Relaxed structures from a DFT study of F on O's site in HfO2 (P21/c)

They can include metastable forms and reference structures, such as a clean host or a free molecule. Learned potentials proposed many of the starting structures, and made any amorphous part.

A periodic cell (FHf48O95, charge +1), relaxed in HSE06:
144
Lattice="-4.2463 10.3485 -5.2284 4.2463 10.3485 5.2284 11.134 -5.1742 -5.2284" pbc="T T T"
Hf 7.754 7.596 -9.002
O 6.32 6.422 -7.928
O 6.661 3.891 -7.718
O 6.715 9.07 -7.733
O 3.421 6.865 -7.055
O 8.518 1.719 -7.037
F 8.577 6.869 -7.003
Hf 5.083 2.775 -6.762
Hf -0.004 7.987 -6.754
Hf 5.116 7.975 -6.753
Hf 7.335 0.213 -6.316
Hf 7.261 5.287 -6.259
Hf 2.215 5.386 -6.32
Hf 2.215 10.559 -6.315
Hf 7.351 10.556 -6.317
O 9.047 4.33 -6.051
O 9.057 -0.87 -6.03
O 3.931 4.286 -6.015
O 9.056 9.421 -6.016
O -1.199 9.481 -6.014
O 3.934 9.463 -6.029
O 10.892 -3.828 -5.344
O 5.769 1.339 -5.336
O 10.896 1.334 -5.346
O 0.648 6.509 -5.346
O 5.755 6.495 -5.337
O 10.895 6.529 -5.349
O 0.645 11.677 -5.338
O 5.777 11.674 -5.349
O 10.901 11.681 -5.34
O 6.251 3.853 -5.111
O 1.119 9.023 -5.115
O 6.249 9.009 -5.118
O 8.091 6.077 -4.472
O 8.081 0.874 -4.426
O 2.952 6.053 -4.43
O -2.182 11.241 -4.392
O 2.966 11.225 -4.436
O 8.093 11.224 -4.444
Hf 9.79 -0.202 -4.146
Hf 4.646 4.963 -4.123
Hf 9.799 4.968 -4.144
Hf -0.458 10.142 -4.138
Hf 4.678 10.128 -4.143
Hf 9.798 10.129 -4.137
Hf 9.801 15.302 -4.138
Hf 6.899 2.364 -3.684
Hf 12.025 2.374 -3.701
Hf 6.899 7.547 -3.694
Hf 12.032 7.544 -3.694
Hf 1.772 7.556 -3.705
Hf 1.791 12.714 -3.712
Hf 6.892 12.715 -3.712
Hf 12.027 12.718 -3.696
O 8.639 -1.721 -3.413
O 3.479 3.466 -3.397
O 8.61 3.477 -3.418
O -1.643 8.645 -3.41
O 3.489 8.641 -3.411
O 8.61 8.644 -3.401
O -1.642 13.797 -3.368
O 3.492 13.814 -3.412
O 8.607 13.811 -3.414
O 10.457 1.247 -2.729
O 5.327 1.252 -2.72
O 0.2 6.444 -2.73
O 5.327 6.429 -2.724
O 10.455 6.425 -2.732
O 0.192 11.626 -2.722
O 5.323 11.601 -2.732
O 10.451 11.593 -2.726
O 5.337 16.782 -2.728
O 5.817 -1.259 -2.501
O 0.676 3.927 -2.504
O 5.799 3.913 -2.497
O 10.933 3.913 -2.5
O 0.675 9.104 -2.504
O 5.806 9.087 -2.499
O 10.933 9.086 -2.504
O 0.702 14.286 -2.492
O 5.808 14.263 -2.502
O 2.511 1.708 -1.806
O 7.65 1.704 -1.821
O 12.781 1.694 -1.824
O 2.521 6.883 -1.822
O 7.652 6.867 -1.826
O 12.772 6.881 -1.822
O 7.637 12.04 -1.832
O 2.511 12.064 -1.817
O 2.528 17.25 -1.817
Hf -0.902 2.807 -1.546
Hf 4.229 2.797 -1.519
Hf 9.363 2.804 -1.528
Hf -0.897 7.98 -1.534
Hf 4.233 7.975 -1.526
Hf 9.359 7.974 -1.525
Hf -0.769 13.215 -1.509
Hf 4.236 13.15 -1.527
Hf 1.331 0.211 -1.081
Hf 1.335 5.403 -1.098
Hf 6.46 5.385 -1.082
Hf 11.59 5.384 -1.085
Hf 1.339 10.561 -1.086
Hf 6.453 10.555 -1.083
Hf 1.363 15.772 -1.08
O 3.035 4.285 -0.781
O 8.173 4.289 -0.793
O 13.307 4.294 -0.788
O 3.045 9.468 -0.796
O 8.171 9.463 -0.79
O 3.06 14.655 -0.799
O 4.884 6.5 -0.111
O 10.026 6.504 -0.113
O 4.884 11.676 -0.114
O 0.237 3.847 0.1
O 5.357 3.842 0.122
O 10.492 3.843 0.111
O 0.22 9.025 0.111
O 5.361 9.015 0.116
O 10.495 9.02 0.113
O 0.263 14.207 0.108
O 5.37 14.189 0.113
O 0.238 19.373 0.126
O 2.074 6.05 0.795
O 7.209 6.058 0.796
O 12.35 6.057 0.796
O 2.071 11.22 0.799
O 7.207 11.234 0.793
O 2.089 16.412 0.8
Hf 3.784 4.964 1.084
Hf 8.921 4.961 1.087
Hf 3.79 10.133 1.09
Hf 8.918 10.133 1.087
Hf 3.804 15.312 1.084
Hf 11.153 7.545 1.525
Hf 6.022 7.551 1.526
Hf 6.016 12.717 1.529
O 2.604 8.639 1.82
O 7.735 8.649 1.825
O 2.608 13.816 1.809
O 4.455 6.434 2.5
O 4.445 11.606 2.501
O 4.923 9.096 2.735
Hf 3.353 7.974 3.701

A periodic cell (FHf48O95, net moment 1 μB), relaxed in HSE06:
144
Lattice="-4.2463 10.3485 -5.2284 4.2463 10.3485 5.2284 11.134 -5.1742 -5.2284" pbc="T T T"
Hf 7.762 7.594 -8.996
O 6.317 6.422 -7.932
O 6.667 3.897 -7.721
O 6.712 9.073 -7.733
O 3.423 6.862 -7.056
O 8.519 1.718 -7.037
F 8.565 6.896 -7.001
Hf 5.091 2.778 -6.764
Hf -0.026 7.975 -6.753
Hf 5.118 7.975 -6.754
Hf 7.335 0.213 -6.315
Hf 7.276 5.3 -6.268
Hf 2.213 5.385 -6.317
Hf 2.217 10.554 -6.318
Hf 7.353 10.552 -6.3
O 9.056 4.337 -6.059
O 9.057 -0.871 -6.027
O 3.934 4.287 -6.015
O -1.199 9.483 -6.016
O 3.933 9.457 -6.038
O 8.981 9.395 -5.949
O 10.895 -3.827 -5.343
O 5.772 1.341 -5.334
O 10.899 1.329 -5.347
O 0.647 6.506 -5.346
O 5.759 6.493 -5.342
O 10.91 6.54 -5.341
O 0.643 11.673 -5.348
O 5.77 11.679 -5.345
O 10.868 11.691 -5.327
O 6.259 3.855 -5.12
O 1.116 9.019 -5.112
O 6.231 9.005 -5.109
O 8.092 6.075 -4.468
O 2.976 11.205 -4.455
O 8.083 0.873 -4.426
O 2.957 6.057 -4.432
O -2.181 11.236 -4.39
O 8.082 11.233 -4.423
Hf 9.81 4.98 -4.152
Hf 9.794 -0.204 -4.143
Hf 4.653 4.964 -4.13
Hf -0.452 10.142 -4.132
Hf 4.676 10.127 -4.141
Hf 9.786 10.127 -4.135
Hf 9.805 15.301 -4.138
Hf 6.905 2.368 -3.688
Hf 12.028 2.37 -3.7
Hf 6.902 7.548 -3.691
Hf 12.024 7.541 -3.702
Hf 1.769 7.553 -3.703
Hf 1.788 12.707 -3.727
Hf 6.886 12.719 -3.704
Hf 12.029 12.71 -3.705
O 8.637 -1.72 -3.414
O 3.479 3.473 -3.397
O 8.619 3.477 -3.428
O -1.639 8.64 -3.412
O 3.489 8.637 -3.408
O 8.6 8.651 -3.373
O -1.631 13.792 -3.383
O 3.538 13.775 -3.442
O 8.609 13.815 -3.411
O 5.332 1.254 -2.724
O 10.455 1.251 -2.734
O 0.198 6.441 -2.733
O 5.33 6.427 -2.728
O 10.45 6.428 -2.725
O 0.206 11.608 -2.728
O 5.336 11.59 -2.729
O 10.452 11.595 -2.718
O 5.337 16.777 -2.726
O 0.868 14.237 -2.579
O 5.813 -1.265 -2.498
O 0.675 3.927 -2.503
O 5.805 3.914 -2.515
O 10.936 3.919 -2.501
O 0.679 9.095 -2.499
O 5.805 9.082 -2.49
O 10.927 9.086 -2.492
O 5.819 14.265 -2.497
O 2.511 1.71 -1.806
O 7.652 1.707 -1.826
O 12.778 1.693 -1.82
O 2.524 6.876 -1.824
O 7.651 6.869 -1.821
O 12.774 6.878 -1.822
O 2.536 12.035 -1.834
O 7.641 12.046 -1.821
O 2.514 17.244 -1.82
Hf -0.902 2.808 -1.548
Hf 4.23 2.805 -1.521
Hf 9.368 2.803 -1.532
Hf -0.892 7.977 -1.535
Hf 4.233 7.977 -1.52
Hf 9.357 7.976 -1.516
Hf 4.227 13.153 -1.532
Hf -0.743 13.301 -1.547
Hf 1.333 0.213 -1.082
Hf 1.345 5.397 -1.093
Hf 6.459 5.38 -1.086
Hf 11.592 5.386 -1.084
Hf 1.331 10.577 -1.09
Hf 6.453 10.558 -1.08
Hf 1.292 15.734 -1.103
O 3.034 4.28 -0.773
O 8.183 4.295 -0.806
O 13.307 4.295 -0.785
O 3.041 9.459 -0.789
O 8.171 9.466 -0.78
O 3.048 14.635 -0.8
O 4.894 6.502 -0.114
O 10.032 6.505 -0.108
O 4.89 11.68 -0.113
O 0.239 3.846 0.104
O 5.368 3.839 0.084
O 10.498 3.844 0.11
O 0.221 9.022 0.111
O 5.363 9.02 0.12
O 10.495 9.022 0.121
O 0.277 14.219 0.142
O 5.371 14.194 0.114
O 0.242 19.374 0.124
O 7.217 6.05 0.791
O 2.08 6.053 0.799
O 12.353 6.059 0.798
O 2.086 11.233 0.792
O 7.209 11.237 0.799
O 2.077 16.412 0.79
Hf 3.803 4.964 1.115
Hf 8.923 4.953 1.085
Hf 3.79 10.133 1.089
Hf 8.919 10.135 1.094
Hf 3.782 15.312 1.069
Hf 6.029 7.542 1.526
Hf 11.15 7.544 1.53
Hf 6.012 12.723 1.529
O 2.597 8.648 1.826
O 7.738 8.65 1.826
O 2.605 13.817 1.816
O 4.456 6.475 2.485
O 4.444 11.612 2.5
O 4.922 9.108 2.735
Hf 3.355 7.973 3.701

A periodic cell (FHf48O95, charge -1), relaxed in HSE06:
144
Lattice="-4.2463 10.3485 -5.2284 4.2463 10.3485 5.2284 11.134 -5.1742 -5.2284" pbc="T T T"
Hf 7.759 7.587 -8.997
O 6.304 6.418 -7.935
O 6.668 3.9 -7.722
O 6.71 9.074 -7.735
O 3.424 6.861 -7.057
O 8.518 1.717 -7.036
F 8.546 6.9 -7.003
Hf 5.094 2.781 -6.766
Hf -0.039 7.969 -6.754
Hf 5.119 7.976 -6.755
Hf 7.333 0.215 -6.318
Hf 7.282 5.306 -6.273
Hf 2.21 5.385 -6.315
Hf 2.214 10.553 -6.322
Hf 7.354 10.551 -6.295
O 9.058 4.339 -6.064
O 9.052 -0.87 -6.027
O 3.935 4.288 -6.014
O -1.2 9.484 -6.017
O 3.931 9.452 -6.045
O 8.927 9.357 -5.911
O 0.636 11.67 -5.356
O 10.892 -3.828 -5.348
O 5.773 1.346 -5.335
O 10.9 1.325 -5.347
O 0.647 6.507 -5.346
O 5.761 6.494 -5.345
O 10.919 6.539 -5.335
O 5.766 11.68 -5.346
O 10.84 11.705 -5.314
O 6.261 3.858 -5.123
O 1.116 9.018 -5.109
O 6.217 9.003 -5.104
O 8.091 6.074 -4.466
O 2.981 11.192 -4.47
O 8.082 0.873 -4.427
O 2.961 6.062 -4.434
O -2.192 11.216 -4.387
O 8.074 11.234 -4.415
Hf 9.817 4.988 -4.159
Hf 9.795 -0.203 -4.144
Hf 4.656 4.966 -4.131
Hf -0.452 10.142 -4.128
Hf 4.673 10.124 -4.141
Hf 9.784 10.126 -4.147
Hf 9.805 15.301 -4.141
Hf 6.907 2.372 -3.688
Hf 12.03 2.369 -3.698
Hf 12.014 7.542 -3.713
Hf 1.765 7.551 -3.699
Hf 6.905 7.55 -3.688
Hf 1.786 12.698 -3.739
Hf 6.883 12.719 -3.704
Hf 12.029 12.704 -3.712
O 3.576 13.745 -3.464
O 8.635 -1.72 -3.416
O 3.475 3.485 -3.391
O 8.623 3.476 -3.434
O -1.636 8.633 -3.414
O 3.488 8.635 -3.404
O 8.593 8.658 -3.357
O -1.632 13.746 -3.415
O 8.61 13.816 -3.412
O 5.335 1.255 -2.727
O 10.451 1.254 -2.737
O 0.196 6.442 -2.735
O 5.33 6.426 -2.729
O 10.442 6.433 -2.723
O 0.211 11.599 -2.73
O 5.346 11.581 -2.729
O 10.45 11.595 -2.715
O 5.338 16.775 -2.726
O 0.986 14.211 -2.609
O 5.814 -1.267 -2.498
O 0.672 3.931 -2.502
O 5.806 3.916 -2.52
O 10.935 3.926 -2.502
O 0.679 9.09 -2.496
O 5.805 9.078 -2.484
O 10.922 9.088 -2.491
O 5.83 14.266 -2.493
O 2.511 1.711 -1.808
O 7.653 1.709 -1.828
O 12.77 1.702 -1.808
O 2.527 6.871 -1.821
O 7.649 6.872 -1.819
O 12.772 6.879 -1.826
O 2.555 12.011 -1.849
O 7.644 12.051 -1.819
O 2.517 17.242 -1.831
Hf -0.903 2.813 -1.553
Hf -0.741 13.373 -1.594
Hf 4.224 2.822 -1.508
Hf 9.369 2.806 -1.535
Hf -0.888 7.972 -1.536
Hf 4.234 7.977 -1.512
Hf 9.353 7.98 -1.514
Hf 4.218 13.159 -1.537
Hf 1.335 0.217 -1.086
Hf 1.361 5.388 -1.079
Hf 6.451 5.378 -1.079
Hf 11.592 5.392 -1.086
Hf 1.325 10.589 -1.092
Hf 6.451 10.563 -1.079
Hf 1.232 15.715 -1.137
O 3.023 4.266 -0.754
O 8.189 4.3 -0.815
O 13.306 4.303 -0.785
O 3.036 9.451 -0.781
O 8.17 9.471 -0.775
O 3.041 14.626 -0.802
O 4.91 6.516 -0.112
O 10.036 6.509 -0.107
O 4.893 11.688 -0.115
O 0.232 3.844 0.104
O 5.379 3.845 0.072
O 10.504 3.845 0.108
O 0.221 9.016 0.11
O 5.365 9.036 0.121
O 10.494 9.026 0.123
O 5.372 14.202 0.115
O 0.242 19.375 0.121
O 0.277 14.225 0.153
O 7.234 6.049 0.785
O 2.078 6.053 0.817
O 12.352 6.062 0.799
O 2.098 11.248 0.785
O 7.213 11.249 0.799
O 2.061 16.412 0.782
Hf 8.926 4.947 1.084
Hf 3.79 10.138 1.089
Hf 8.92 10.142 1.097
Hf 3.762 15.316 1.055
Hf 3.813 4.967 1.2
Hf 6.041 7.543 1.516
Hf 11.147 7.545 1.532
Hf 6.009 12.733 1.529
O 2.588 8.662 1.832
O 7.743 8.662 1.827
O 2.599 13.823 1.818
O 4.474 6.55 2.478
O 4.441 11.627 2.496
O 4.92 9.133 2.733
Hf 3.358 7.976 3.701

A periodic cell (FHf48O95, charge +1), relaxed in DD-r2SCAN (22% exact exchange):
144
Lattice="-4.2408 10.328 -5.2028 4.2408 10.328 5.2028 11.0645 -5.164 -5.2028" pbc="T T T"
Hf 7.689 7.583 -8.957
O 6.258 6.409 -7.884
O 6.613 3.886 -7.685
O 6.665 9.054 -7.697
O 8.44 1.738 -6.982
O 3.368 6.872 -7.001
F 8.497 6.88 -6.951
Hf 5.041 2.767 -6.727
Hf -0.023 7.968 -6.72
Hf 5.072 7.956 -6.719
Hf 7.279 0.209 -6.284
Hf 2.183 5.372 -6.288
Hf 2.184 10.535 -6.284
Hf 7.293 10.533 -6.285
Hf 7.21 5.278 -6.233
O 9.009 -0.848 -6.018
O 3.909 4.298 -6.003
O 9.002 4.347 -6.043
O 9.003 9.417 -6.001
O -1.197 9.483 -6.002
O 3.911 9.465 -6.017
O 10.816 -3.82 -5.312
O 5.718 1.338 -5.304
O 10.82 1.333 -5.314
O 0.622 6.497 -5.314
O 5.707 6.484 -5.307
O 10.819 6.518 -5.317
O 0.62 11.655 -5.306
O 5.725 11.654 -5.317
O 10.824 11.659 -5.308
O 6.211 3.842 -5.091
O 1.104 9.003 -5.094
O 6.209 8.989 -5.096
O 8.013 0.851 -4.385
O 2.91 6.021 -4.389
O 8.028 6.048 -4.435
O -2.199 11.198 -4.35
O 2.923 11.182 -4.396
O 8.027 11.183 -4.403
Hf 9.731 -0.2 -4.124
Hf 4.613 4.955 -4.102
Hf 9.741 4.962 -4.123
Hf -0.467 10.124 -4.116
Hf 4.644 10.112 -4.121
Hf 9.739 10.112 -4.115
Hf 9.743 15.275 -4.116
Hf 6.852 2.363 -3.666
Hf 11.953 2.372 -3.683
Hf 1.75 7.544 -3.686
Hf 6.852 7.535 -3.675
Hf 11.96 7.532 -3.676
Hf 1.769 12.692 -3.694
Hf 6.846 12.694 -3.692
Hf 11.955 12.695 -3.678
O 8.602 -1.739 -3.414
O 3.467 3.438 -3.398
O 8.571 3.451 -3.42
O -1.631 8.604 -3.412
O 3.476 8.603 -3.412
O 8.571 8.609 -3.398
O -1.633 13.753 -3.366
O 3.479 13.765 -3.413
O 8.569 13.764 -3.414
O 5.286 1.248 -2.702
O 10.391 1.242 -2.71
O 0.183 6.428 -2.711
O 5.286 6.414 -2.705
O 10.389 6.41 -2.713
O 0.176 11.599 -2.703
O 5.283 11.576 -2.713
O 10.385 11.568 -2.706
O 5.296 16.747 -2.708
O 5.787 -1.255 -2.493
O 0.671 3.921 -2.496
O 5.77 3.908 -2.489
O 10.878 3.907 -2.492
O 0.67 9.087 -2.495
O 5.775 9.072 -2.491
O 10.878 9.07 -2.495
O 5.778 14.237 -2.494
O 0.695 14.258 -2.485
O 2.477 1.725 -1.777
O 7.593 1.722 -1.794
O 12.699 1.709 -1.797
O 2.488 6.89 -1.794
O 7.595 6.873 -1.799
O 12.689 6.888 -1.794
O 7.58 12.037 -1.803
O 2.478 12.061 -1.789
O 2.494 17.237 -1.788
Hf -0.901 2.798 -1.537
Hf 4.205 2.788 -1.511
Hf 9.314 2.795 -1.519
Hf -0.897 7.961 -1.525
Hf 4.209 7.956 -1.517
Hf 9.31 7.955 -1.516
Hf 4.211 13.121 -1.518
Hf -0.77 13.184 -1.502
Hf 1.319 0.207 -1.075
Hf 1.323 5.389 -1.092
Hf 6.423 5.371 -1.076
Hf 11.528 5.37 -1.079
Hf 1.327 10.537 -1.08
Hf 6.416 10.531 -1.077
Hf 1.351 15.736 -1.074
O 3.032 4.297 -0.795
O 8.144 4.301 -0.806
O 13.253 4.305 -0.801
O 3.042 9.47 -0.809
O 8.142 9.464 -0.803
O 3.056 14.646 -0.813
O 4.852 6.489 -0.105
O 9.97 6.492 -0.106
O 4.853 11.655 -0.107
O 0.241 3.838 0.095
O 5.337 3.832 0.117
O 10.447 3.833 0.106
O 0.225 9.005 0.106
O 5.341 8.995 0.112
O 10.449 8.999 0.109
O 0.268 14.177 0.104
O 5.35 14.158 0.108
O 0.243 19.331 0.121
O 2.05 6.018 0.809
O 7.16 6.026 0.812
O 12.276 6.025 0.811
O 2.047 11.177 0.814
O 7.159 11.19 0.809
O 2.065 16.357 0.816
Hf 3.77 4.958 1.08
Hf 8.882 4.955 1.083
Hf 3.775 10.116 1.086
Hf 8.878 10.116 1.083
Hf 3.79 15.284 1.08
Hf 5.995 7.539 1.519
Hf 11.1 7.533 1.518
Hf 5.988 12.695 1.522
O 2.61 8.601 1.794
O 7.716 8.611 1.799
O 2.615 13.767 1.783
O 4.433 6.418 2.494
O 4.423 11.58 2.495
O 4.912 9.08 2.718
Hf 3.348 7.954 3.684

A periodic cell (FHf48O95, net moment 1 μB), relaxed in DD-r2SCAN (22% exact exchange):
144
Lattice="-4.2408 10.328 -5.2028 4.2408 10.328 5.2028 11.0645 -5.164 -5.2028" pbc="T T T"
Hf 7.697 7.582 -8.95
O 6.254 6.411 -7.889
O 6.618 3.895 -7.688
O 6.661 9.058 -7.697
O 8.441 1.738 -6.981
O 3.369 6.871 -7.002
F 8.487 6.905 -6.954
Hf 5.048 2.772 -6.729
Hf -0.046 7.956 -6.717
Hf 5.074 7.957 -6.719
Hf 7.278 0.211 -6.283
Hf 2.18 5.372 -6.285
Hf 2.185 10.53 -6.288
Hf 7.293 10.53 -6.266
Hf 7.225 5.292 -6.243
O 9.01 4.355 -6.051
O 9.008 -0.848 -6.014
O 3.91 4.301 -6.003
O -1.199 9.485 -6.004
O 3.911 9.461 -6.027
O 8.915 9.381 -5.92
O 10.819 -3.818 -5.31
O 5.72 1.341 -5.302
O 10.822 1.33 -5.315
O 0.62 6.496 -5.313
O 5.711 6.484 -5.312
O 10.835 6.531 -5.308
O 0.617 11.652 -5.318
O 5.718 11.659 -5.313
O 10.79 11.668 -5.297
O 6.219 3.846 -5.1
O 1.1 9 -5.092
O 6.188 8.986 -5.085
O 8.015 0.851 -4.384
O 2.914 6.026 -4.392
O 8.028 6.05 -4.431
O 2.932 11.16 -4.415
O 8.014 11.194 -4.382
O -2.198 11.196 -4.349
Hf 9.734 -0.2 -4.121
Hf 4.619 4.958 -4.11
Hf 9.752 4.976 -4.132
Hf -0.461 10.127 -4.11
Hf 4.641 10.111 -4.118
Hf 9.724 10.109 -4.11
Hf 9.746 15.275 -4.117
Hf 6.858 2.369 -3.671
Hf 11.955 2.369 -3.681
Hf 1.746 7.542 -3.684
Hf 6.854 7.538 -3.671
Hf 11.951 7.531 -3.682
Hf 1.769 12.684 -3.712
Hf 6.839 12.699 -3.684
Hf 11.957 12.688 -3.687
O 8.599 -1.738 -3.415
O 3.466 3.446 -3.4
O 8.58 3.453 -3.43
O -1.628 8.603 -3.413
O 3.475 8.6 -3.409
O 8.557 8.618 -3.364
O 3.525 13.727 -3.444
O -1.623 13.754 -3.383
O 8.57 13.769 -3.41
O 10.387 1.248 -2.714
O 5.29 1.251 -2.706
O 0.18 6.427 -2.713
O 5.288 6.413 -2.71
O 10.383 6.414 -2.705
O 0.193 11.585 -2.712
O 5.295 11.566 -2.709
O 10.386 11.572 -2.699
O 5.294 16.743 -2.706
O 0.866 14.213 -2.576
O 5.781 -1.259 -2.489
O 0.669 3.922 -2.494
O 5.775 3.911 -2.508
O 10.881 3.914 -2.493
O 0.672 9.08 -2.491
O 5.774 9.068 -2.481
O 10.87 9.071 -2.482
O 5.787 14.241 -2.488
O 2.477 1.729 -1.778
O 7.593 1.726 -1.798
O 12.697 1.705 -1.794
O 2.49 6.884 -1.797
O 7.592 6.876 -1.792
O 12.691 6.885 -1.792
O 2.505 12.031 -1.809
O 7.583 12.045 -1.791
O 2.478 17.23 -1.791
Hf -0.902 2.801 -1.538
Hf 4.206 2.796 -1.514
Hf 9.317 2.796 -1.524
Hf -0.893 7.96 -1.526
Hf 4.207 7.959 -1.512
Hf 9.307 7.958 -1.505
Hf 4.202 13.125 -1.523
Hf -0.745 13.278 -1.541
Hf 1.32 0.21 -1.077
Hf 1.331 5.384 -1.087
Hf 6.421 5.367 -1.081
Hf 11.529 5.373 -1.078
Hf 6.415 10.536 -1.073
Hf 1.317 10.556 -1.085
Hf 1.274 15.697 -1.098
O 3.031 4.293 -0.788
O 8.153 4.308 -0.819
O 13.252 4.306 -0.797
O 3.035 9.461 -0.801
O 8.141 9.468 -0.791
O 3.041 14.626 -0.813
O 4.861 6.491 -0.109
O 9.974 6.494 -0.1
O 4.857 11.66 -0.106
O 0.242 3.838 0.099
O 5.346 3.828 0.077
O 10.452 3.835 0.106
O 0.225 9.003 0.106
O 5.341 9.001 0.115
O 10.449 9.003 0.118
O 0.281 14.19 0.142
O 5.349 14.165 0.11
O 0.246 19.333 0.119
O 2.058 6.023 0.812
O 7.166 6.017 0.808
O 12.278 6.027 0.814
O 2.062 11.192 0.807
O 7.159 11.194 0.816
O 2.052 16.359 0.806
Hf 8.882 4.948 1.082
Hf 3.789 4.958 1.108
Hf 3.774 10.117 1.085
Hf 8.878 10.119 1.091
Hf 3.765 15.285 1.065
Hf 6 7.532 1.519
Hf 11.097 7.533 1.524
Hf 5.984 12.702 1.522
O 2.601 8.613 1.801
O 7.718 8.611 1.8
O 2.611 13.77 1.792
O 4.434 6.459 2.476
O 4.422 11.587 2.495
O 4.911 9.092 2.717
Hf 3.349 7.954 3.684

A periodic cell (FHf48O95, charge -1), relaxed in DD-r2SCAN (22% exact exchange):
144
Lattice="-4.2408 10.328 -5.2028 4.2408 10.328 5.2028 11.0645 -5.164 -5.2028" pbc="T T T"
Hf 7.693 7.572 -8.952
O 6.241 6.405 -7.89
O 6.618 3.895 -7.689
O 6.658 9.057 -7.699
O 8.439 1.735 -6.981
O 3.37 6.867 -7.002
F 8.471 6.903 -6.96
Hf 5.05 2.773 -6.73
Hf -0.058 7.949 -6.718
Hf 5.074 7.955 -6.72
Hf 7.275 0.211 -6.285
Hf 2.177 5.371 -6.282
Hf 2.181 10.528 -6.291
Hf 7.294 10.526 -6.261
Hf 7.23 5.296 -6.247
O 9.01 4.353 -6.054
O 9.002 -0.849 -6.013
O 3.91 4.299 -6
O -1.199 9.484 -6.004
O 3.907 9.454 -6.034
O 8.857 9.334 -5.878
O 10.814 -3.821 -5.315
O 5.721 1.344 -5.302
O 10.822 1.324 -5.313
O 0.62 6.494 -5.313
O 5.713 6.482 -5.314
O 10.842 6.528 -5.303
O 0.61 11.647 -5.324
O 5.714 11.658 -5.314
O 10.761 11.681 -5.284
O 6.22 3.846 -5.102
O 1.099 8.997 -5.088
O 6.173 8.982 -5.08
O 8.013 0.85 -4.384
O 2.919 6.03 -4.393
O 8.028 6.048 -4.43
O 2.937 11.146 -4.43
O 8.006 11.194 -4.375
O -2.212 11.171 -4.346
Hf 9.735 -0.201 -4.121
Hf 4.622 4.958 -4.11
Hf 9.758 4.983 -4.138
Hf -0.463 10.124 -4.106
Hf 4.638 10.106 -4.117
Hf 9.721 10.105 -4.121
Hf 9.745 15.272 -4.119
Hf 6.859 2.371 -3.67
Hf 11.956 2.366 -3.679
Hf 1.742 7.538 -3.68
Hf 6.856 7.538 -3.668
Hf 11.94 7.532 -3.693
Hf 1.768 12.673 -3.723
Hf 6.835 12.697 -3.684
Hf 11.955 12.681 -3.694
O 3.562 13.697 -3.465
O 8.596 -1.739 -3.416
O 3.461 3.456 -3.392
O 8.582 3.452 -3.434
O -1.626 8.594 -3.414
O 3.472 8.598 -3.403
O -1.624 13.699 -3.419
O 8.569 13.769 -3.41
O 8.549 8.624 -3.345
O 10.383 1.249 -2.716
O 5.293 1.251 -2.707
O 0.178 6.426 -2.714
O 5.288 6.411 -2.71
O 10.376 6.418 -2.703
O 0.198 11.574 -2.714
O 5.305 11.556 -2.709
O 10.383 11.57 -2.695
O 5.296 16.739 -2.706
O 0.983 14.181 -2.6
O 5.784 -1.263 -2.488
O 0.665 3.924 -2.493
O 5.775 3.911 -2.512
O 10.879 3.919 -2.493
O 0.672 9.074 -2.487
O 5.773 9.062 -2.474
O 10.865 9.071 -2.48
O 5.797 14.241 -2.484
O 2.477 1.727 -1.779
O 7.594 1.726 -1.799
O 12.69 1.712 -1.782
O 2.493 6.876 -1.794
O 7.591 6.876 -1.79
O 12.688 6.884 -1.797
O 2.527 12.001 -1.825
O 7.586 12.047 -1.789
O 2.484 17.226 -1.801
Hf -0.748 13.346 -1.59
Hf -0.904 2.804 -1.542
Hf 4.199 2.812 -1.499
Hf 9.318 2.797 -1.525
Hf -0.889 7.952 -1.527
Hf 4.208 7.957 -1.502
Hf 9.302 7.96 -1.501
Hf 4.193 13.129 -1.528
Hf 1.322 0.212 -1.08
Hf 1.347 5.373 -1.072
Hf 6.412 5.363 -1.072
Hf 11.529 5.376 -1.079
Hf 6.413 10.539 -1.072
Hf 1.31 10.565 -1.086
Hf 1.216 15.68 -1.133
O 3.018 4.276 -0.768
O 8.159 4.311 -0.826
O 13.25 4.312 -0.796
O 3.028 9.449 -0.791
O 8.139 9.471 -0.784
O 3.034 14.613 -0.813
O 4.878 6.504 -0.105
O 9.978 6.496 -0.098
O 4.86 11.666 -0.108
O 0.234 3.833 0.1
O 5.357 3.831 0.068
O 10.457 3.834 0.104
O 0.224 8.996 0.107
O 5.342 9.016 0.117
O 10.447 9.005 0.12
O 0.275 14.195 0.149
O 5.35 14.17 0.112
O 0.245 19.332 0.116
O 2.055 6.021 0.832
O 7.183 6.016 0.803
O 12.278 6.028 0.815
O 2.073 11.207 0.8
O 7.163 11.205 0.816
O 2.036 16.358 0.798
Hf 8.884 4.94 1.081
Hf 3.773 10.121 1.085
Hf 8.88 10.125 1.095
Hf 3.745 15.287 1.052
Hf 3.798 4.958 1.201
Hf 6.012 7.533 1.51
Hf 11.094 7.532 1.526
Hf 5.98 12.71 1.524
O 2.591 8.626 1.809
O 7.725 8.623 1.803
O 2.602 13.776 1.795
O 4.457 6.535 2.47
O 4.418 11.601 2.491
O 4.91 9.115 2.714
Hf 3.352 7.956 3.684
